Relaxed crystal structures

ScAl3C2O2 (P3m1), relaxed in r2SCAN+rVV10:
{"group": "P3m1", "cell": {"a": 3.268, "c": 9.931}, "sites": [["Sc", "1a", 0, 0, 0], ["O", "1b", "1/3", "2/3", 0.1196], ["Al", "1b", "1/3", "2/3", 0.2969], ["C", "1c", "2/3", "1/3", 0.3835], ["Al", "1a", 0, 0, 0.4974], ["C", "1a", 0, 0, 0.6858], ["Al", "1c", "2/3", "1/3", 0.7269], ["O", "1c", "2/3", "1/3", 0.9202]]}

Sc2Al2CO4 (R3m), relaxed in r2SCAN+rVV10:
{"group": "R3m", "cell": {"a": 3.234, "c": 32.326}, "sites": [["Sc", "3a", 0, 0, 0], ["Sc", "3a", 0, 0, 0.8242], ["Al", "3a", 0, 0, 0.4226], ["Al", "3a", 0, 0, 0.5793], ["C", "3a", 0, 0, 0.113], ["O", "3a", 0, 0, 0.3664], ["O", "3a", 0, 0, 0.5229], ["O", "3a", 0, 0, 0.915], ["O", "3a", 0, 0, 0.6376]]}

Sc2Al2CO4 (R3m), relaxed in r2SCAN+rVV10:
{"group": "R3m", "cell": {"a": 3.21, "c": 32.887}, "sites": [["Sc", "3a", 0, 0, 0], ["Sc", "3a", 0, 0, 0.1562], ["Al", "3a", 0, 0, 0.422], ["Al", "3a", 0, 0, 0.5766], ["C", "3a", 0, 0, 0.7784], ["O", "3a", 0, 0, 0.3658], ["O", "3a", 0, 0, 0.5206], ["O", "3a", 0, 0, 0.2444], ["O", "3a", 0, 0, 0.6358]]}
